Relaxed surfaces of Tb3Co2Ge3 (Cmcm)

Miller indices refer to the conventional cell with roughly a = 4.2 Å, b = 10.6 Å, c = 14.0 Å. A slab's termination, or an adsorbate's site, needn't be the most stable one. Unless it was free, the lattice is the bulk crystal's, which may come from another functional.

A (010) slab (8 Co, 12 Ge and 12 Tb atoms), relaxed in RPBE:
32
Lattice="4.2355 0 0 0 14.0873 0 0 0 24.2774" pbc="T T F"
Tb 0 1.454 7.864
Tb 0 5.59 7.864
Ge 2.118 7.616 8.276
Tb 2.118 10.566 8.281
Ge 2.118 13.515 8.276
Ge 2.118 3.522 8.516
Co 0 8.398 9.082
Co 0 12.733 9.082
Co 2.118 1.433 9.954
Co 2.118 5.611 9.954
Ge 0 10.566 10.347
Tb 0 3.522 10.642
Ge 0 0.546 10.76
Ge 0 6.498 10.76
Tb 2.118 8.592 11.261
Tb 2.118 12.539 11.261
Tb 2.118 1.549 13.016
Tb 2.118 5.495 13.016
Ge 0 7.589 13.517
Ge 0 13.542 13.517
Tb 0 10.566 13.635
Ge 0 3.522 13.931
Co 2.118 8.477 14.324
Co 2.118 12.654 14.324
Co 0 1.354 15.196
Co 0 5.689 15.196
Ge 2.118 10.566 15.761
Ge 2.118 0.573 16.002
Tb 2.118 3.522 15.996
Ge 2.118 6.471 16.002
Tb 0 8.497 16.414
Tb 0 12.634 16.414

A (010) slab with N added as an adsorbate (16 Co, 24 Ge, 1 N and 24 Tb atoms), relaxed in RPBE with the first 36 atoms held:
65
Lattice="8.471 0 0 0 14.0873 0 0 0 24.2774" pbc="T T F"
Tb 0 1.454 6.614
Tb 4.236 1.454 6.614
Tb 0 5.59 6.614
Tb 4.236 5.59 6.614
Ge 2.118 7.616 7.026
Ge 6.353 7.616 7.026
Tb 2.118 10.566 7.031
Tb 6.353 10.566 7.031
Ge 2.118 13.515 7.026
Ge 6.353 13.515 7.026
Ge 2.118 3.522 7.266
Ge 6.353 3.522 7.266
Co 0 8.398 7.832
Co 4.236 8.398 7.832
Co 0 12.733 7.832
Co 4.236 12.733 7.832
Co 2.118 1.433 8.704
Co 6.353 1.433 8.704
Co 2.118 5.611 8.704
Co 6.353 5.611 8.704
Ge 0 10.566 9.097
Ge 4.236 10.566 9.097
Tb 0 3.522 9.392
Tb 4.236 3.522 9.392
Ge 0 0.546 9.51
Ge 4.236 0.546 9.51
Ge 0 6.498 9.51
Ge 4.236 6.498 9.51
Tb 2.118 8.592 10.011
Tb 6.353 8.592 10.011
Tb 2.118 12.539 10.011
Tb 6.353 12.539 10.011
Tb 2.118 1.549 11.766
Tb 6.353 1.549 11.766
Tb 2.118 5.495 11.766
Tb 6.353 5.495 11.766
Ge 4.236 7.62 12.224
Ge 4.236 13.511 12.224
Ge 0 7.516 12.409
Tb 0 10.566 12.403
Tb 4.236 10.566 12.398
Ge 0 13.615 12.409
Ge 0 3.522 12.525
Ge 4.236 3.522 12.645
Co 2.131 8.501 13.068
Co 6.34 8.501 13.068
Co 2.131 12.63 13.068
Co 6.34 12.63 13.068
Co 4.236 1.267 13.876
Co 4.236 5.777 13.876
Co 0 1.639 14.064
Co 0 5.405 14.064
Ge 2.115 10.566 14.531
Ge 6.356 10.566 14.531
Ge 2.083 0.567 14.716
Ge 6.388 0.567 14.716
N 0 3.522 14.672
Ge 2.083 6.477 14.716
Ge 6.388 6.477 14.716
Tb 2.239 3.522 14.84
Tb 6.232 3.522 14.84
Tb 0 8.508 15.212
Tb 4.236 8.468 15.152
Tb 0 12.623 15.212
Tb 4.236 12.663 15.152

A (010) slab with N added as an adsorbate (16 Co, 24 Ge, 1 N and 24 Tb atoms), relaxed in RPBE with the first 36 atoms held:
65
Lattice="8.471 0 0 0 14.0873 0 0 0 24.2774" pbc="T T F"
Tb 0 1.454 6.614
Tb 4.236 1.454 6.614
Tb 0 5.59 6.614
Tb 4.236 5.59 6.614
Ge 2.118 7.616 7.026
Ge 6.353 7.616 7.026
Tb 2.118 10.566 7.031
Tb 6.353 10.566 7.031
Ge 2.118 13.515 7.026
Ge 6.353 13.515 7.026
Ge 2.118 3.522 7.266
Ge 6.353 3.522 7.266
Co 0 8.398 7.832
Co 4.236 8.398 7.832
Co 0 12.733 7.832
Co 4.236 12.733 7.832
Co 2.118 1.433 8.704
Co 6.353 1.433 8.704
Co 2.118 5.611 8.704
Co 6.353 5.611 8.704
Ge 0 10.566 9.097
Ge 4.236 10.566 9.097
Tb 0 3.522 9.392
Tb 4.236 3.522 9.392
Ge 0 0.546 9.51
Ge 4.236 0.546 9.51
Ge 0 6.498 9.51
Ge 4.236 6.498 9.51
Tb 2.118 8.592 10.011
Tb 6.353 8.592 10.011
Tb 2.118 12.539 10.011
Tb 6.353 12.539 10.011
Tb 2.118 1.549 11.766
Tb 6.353 1.549 11.766
Tb 2.118 5.495 11.766
Tb 6.353 5.495 11.766
Ge 0 7.671 12.141
Ge 4.236 7.659 12.144
Ge 4.236 13.536 12.322
Ge 0 13.568 12.314
Tb 0 10.585 12.358
Tb 4.236 10.568 12.362
Ge 0 3.587 12.584
Ge 4.236 3.569 12.829
Co 2.125 12.495 13.001
Co 6.346 12.495 13.001
Co 2.117 8.14 13.218
Co 6.355 8.14 13.218
Co 0 5.972 13.82
Co 4.236 5.984 13.844
Co 4.236 1.391 13.941
Co 0 1.374 14.086
Ge 2.113 10.426 14.468
Ge 6.358 10.426 14.468
Ge 2.221 0.424 14.639
Ge 6.25 0.424 14.639
Tb 1.94 3.458 14.906
Tb 6.531 3.458 14.906
Ge 2.118 6.407 14.92
Ge 6.353 6.407 14.92
Tb 0 12.563 15.107
Tb 4.236 12.462 15.166
Tb 0 8.457 15.256
Tb 4.236 8.454 15.263
N 0 2.618 15.429

A (010) slab with O added as an adsorbate (16 Co, 24 Ge, 1 O and 24 Tb atoms), relaxed in RPBE with the first 36 atoms held:
65
Lattice="8.471 0 0 0 14.0873 0 0 0 24.2774" pbc="T T F"
Tb 0 1.454 6.614
Tb 4.236 1.454 6.614
Tb 0 5.59 6.614
Tb 4.236 5.59 6.614
Ge 2.118 7.616 7.026
Ge 6.353 7.616 7.026
Tb 2.118 10.566 7.031
Tb 6.353 10.566 7.031
Ge 2.118 13.515 7.026
Ge 6.353 13.515 7.026
Ge 2.118 3.522 7.266
Ge 6.353 3.522 7.266
Co 0 8.398 7.832
Co 4.236 8.398 7.832
Co 0 12.733 7.832
Co 4.236 12.733 7.832
Co 2.118 1.433 8.704
Co 6.353 1.433 8.704
Co 2.118 5.611 8.704
Co 6.353 5.611 8.704
Ge 0 10.566 9.097
Ge 4.236 10.566 9.097
Tb 0 3.522 9.392
Tb 4.236 3.522 9.392
Ge 0 0.546 9.51
Ge 4.236 0.546 9.51
Ge 0 6.498 9.51
Ge 4.236 6.498 9.51
Tb 2.118 8.592 10.011
Tb 6.353 8.592 10.011
Tb 2.118 12.539 10.011
Tb 6.353 12.539 10.011
Tb 2.118 1.549 11.766
Tb 6.353 1.549 11.766
Tb 2.118 5.495 11.766
Tb 6.353 5.495 11.766
Ge 0 13.462 12.146
Ge 4.235 13.48 12.145
Ge 4.236 7.606 12.307
Ge 0 7.546 12.357
Tb 0 10.539 12.367
Tb 4.236 10.576 12.368
Ge 0 3.482 12.566
Ge 4.236 3.482 12.829
Co 2.128 8.636 13.024
Co 6.343 8.636 13.024
Co 2.118 13.007 13.225
Co 6.352 13.007 13.225
Co 0 1.088 13.825
Co 4.236 1.09 13.831
Co 4.236 5.674 13.932
Co 0 5.65 14.022
Ge 2.114 10.716 14.479
Ge 6.357 10.716 14.479
Ge 2.192 6.622 14.653
Ge 6.278 6.622 14.654
Ge 2.125 0.666 14.918
Ge 6.347 0.666 14.918
Tb 1.858 3.619 14.897
Tb 6.613 3.619 14.897
Tb 0 8.596 15.139
Tb 4.236 8.668 15.163
Tb 0 12.701 15.254
Tb 4.236 12.695 15.265
O 0 4.348 15.643

A (010) slab with O added as an adsorbate (16 Co, 24 Ge, 1 O and 24 Tb atoms), relaxed in RPBE with the first 36 atoms held:
65
Lattice="8.471 0 0 0 14.0873 0 0 0 24.2774" pbc="T T F"
Tb 0 1.454 6.614
Tb 4.236 1.454 6.614
Tb 0 5.59 6.614
Tb 4.236 5.59 6.614
Ge 2.118 7.616 7.026
Ge 6.353 7.616 7.026
Tb 2.118 10.566 7.031
Tb 6.353 10.566 7.031
Ge 2.118 13.515 7.026
Ge 6.353 13.515 7.026
Ge 2.118 3.522 7.266
Ge 6.353 3.522 7.266
Co 0 8.398 7.832
Co 4.236 8.398 7.832
Co 0 12.733 7.832
Co 4.236 12.733 7.832
Co 2.118 1.433 8.704
Co 6.353 1.433 8.704
Co 2.118 5.611 8.704
Co 6.353 5.611 8.704
Ge 0 10.566 9.097
Ge 4.236 10.566 9.097
Tb 0 3.522 9.392
Tb 4.236 3.522 9.392
Ge 0 0.546 9.51
Ge 4.236 0.546 9.51
Ge 0 6.498 9.51
Ge 4.236 6.498 9.51
Tb 2.118 8.592 10.011
Tb 6.353 8.592 10.011
Tb 2.118 12.539 10.011
Tb 6.353 12.539 10.011
Tb 2.118 1.549 11.766
Tb 6.353 1.549 11.766
Tb 2.118 5.495 11.766
Tb 6.353 5.495 11.766
Ge 4.236 7.635 12.182
Ge 4.236 13.496 12.182
Ge 0 7.59 12.269
Ge 0 13.542 12.269
Tb 0 10.566 12.368
Tb 4.236 10.566 12.368
Ge 4.236 3.522 12.625
Ge 0 3.522 12.871
Co 2.128 8.466 13.046
Co 6.343 8.466 13.046
Co 2.128 12.665 13.046
Co 6.343 12.665 13.046
Co 4.236 1.194 13.818
Co 4.236 5.85 13.818
Co 0 1.335 13.911
Co 0 5.708 13.911
Ge 2.12 10.566 14.481
Ge 6.351 10.566 14.481
Ge 2.081 0.551 14.725
Ge 6.39 0.551 14.725
Ge 2.081 6.492 14.725
Ge 6.39 6.492 14.725
Tb 2.498 3.522 15.066
Tb 5.973 3.522 15.067
Tb 0 8.536 15.182
Tb 4.236 8.483 15.151
Tb 0 12.595 15.182
Tb 4.236 12.648 15.151
O 4.235 3.522 16.199

A (010) slab (16 Co, 24 Ge and 24 Tb atoms), relaxed in RPBE with the first 36 atoms held:
64
Lattice="8.471 0 0 0 14.0873 0 0 0 24.2774" pbc="T T F"
Tb 0 1.454 6.614
Tb 4.236 1.454 6.614
Tb 0 5.59 6.614
Tb 4.236 5.59 6.614
Ge 2.118 7.616 7.026
Ge 6.353 7.616 7.026
Tb 2.118 10.566 7.031
Tb 6.353 10.566 7.031
Ge 2.118 13.515 7.026
Ge 6.353 13.515 7.026
Ge 2.118 3.522 7.266
Ge 6.353 3.522 7.266
Co 0 8.398 7.832
Co 4.236 8.398 7.832
Co 0 12.733 7.832
Co 4.236 12.733 7.832
Co 2.118 1.433 8.704
Co 6.353 1.433 8.704
Co 2.118 5.611 8.704
Co 6.353 5.611 8.704
Ge 0 10.566 9.097
Ge 4.236 10.566 9.097
Tb 0 3.522 9.392
Tb 4.236 3.522 9.392
Ge 0 0.546 9.51
Ge 4.236 0.546 9.51
Ge 0 6.498 9.51
Ge 4.236 6.498 9.51
Tb 2.118 8.592 10.011
Tb 6.353 8.592 10.011
Tb 2.118 12.539 10.011
Tb 6.353 12.539 10.011
Tb 2.118 1.549 11.766
Tb 6.353 1.549 11.766
Tb 2.118 5.495 11.766
Tb 6.353 5.495 11.766
Ge 0 13.476 12.172
Ge 4.236 13.476 12.171
Ge 0 7.584 12.288
Ge 4.236 7.584 12.289
Tb 0 10.553 12.385
Tb 4.236 10.553 12.385
Ge 0 3.486 12.698
Ge 4.236 3.486 12.7
Co 2.118 8.568 13.037
Co 6.353 8.568 13.037
Co 2.118 12.977 13.233
Co 6.353 12.977 13.233
Co 0 1.132 13.86
Co 4.236 1.131 13.86
Co 0 5.662 13.97
Co 4.236 5.663 13.97
Ge 2.118 10.669 14.493
Ge 6.353 10.669 14.493
Tb 2.116 3.595 14.751
Tb 6.355 3.595 14.751
Ge 2.118 6.535 14.751
Ge 6.353 6.535 14.751
Ge 2.118 0.654 14.933
Ge 6.353 0.654 14.933
Tb 0 8.56 15.147
Tb 4.236 8.56 15.147
Tb 0 12.675 15.251
Tb 4.236 12.675 15.251

A (010) slab (8 Co, 12 Ge and 12 Tb atoms), relaxed in r2SCAN:
32
Lattice="4.1967 0 0 0 13.9621 0 0 0 24.0802" pbc="T T F"
Tb 0 1.466 7.812
Tb 0 5.515 7.812
Ge 2.098 7.574 8.093
Ge 2.098 13.369 8.093
Tb 2.098 10.472 8.188
Ge 2.098 3.491 8.562
Co 0 8.169 9.086
Co 0 12.774 9.086
Co 2.098 1.231 9.806
Co 2.098 5.75 9.806
Ge 0 10.472 10.227
Tb 0 3.491 10.639
Ge 0 0.578 10.774
Ge 0 6.403 10.774
Tb 2.098 8.512 11.114
Tb 2.098 12.431 11.114
Tb 2.098 1.531 12.966
Tb 2.098 5.45 12.966
Ge 0 7.559 13.306
Ge 0 13.384 13.306
Tb 0 10.472 13.441
Ge 0 3.491 13.853
Co 2.098 8.212 14.274
Co 2.098 12.731 14.274
Co 0 1.188 14.994
Co 0 5.793 14.994
Ge 2.098 10.472 15.518
Tb 2.098 3.491 15.892
Ge 2.098 0.593 15.987
Ge 2.098 6.388 15.987
Tb 0 8.447 16.269
Tb 0 12.496 16.269

A (001) slab (8 Co, 12 Ge and 12 Tb atoms), relaxed in r2SCAN with the first 10 atoms held:
32
Lattice="4.1967 0 0 0 10.4749 0 0 0 27.3816" pbc="T T F"
Ge 2.098 3.961 11.754
Ge 0 9.199 11.754
Co 0 3.038 12.39
Co 2.098 8.275 12.39
Tb 2.098 0.887 12.711
Tb 0 6.125 12.711
Ge 0 1.751 14.671
Tb 2.098 3.809 14.671
Ge 2.098 6.989 14.671
Tb 0 9.047 14.671
Tb 0 1.466 7.652
Tb 2.098 6.703 7.652
Ge 2.098 3.455 7.828
Ge 0 8.692 7.828
Tb 0 4.396 9.651
Tb 2.098 9.633 9.651
Co 2.098 2.218 10.012
Co 0 7.456 10.012
Ge 0 1.295 10.584
Ge 2.098 6.532 10.584
Tb 2.098 0.875 16.609
Tb 0 6.112 16.609
Co 0 3.049 16.965
Co 2.098 8.287 16.965
Ge 2.098 4.006 17.576
Ge 0 9.244 17.576
Ge 0 1.175 18.893
Ge 2.098 6.412 18.893
Co 2.098 2.184 19.061
Co 0 7.422 19.061
Tb 0 4.206 19.622
Tb 2.098 9.444 19.622
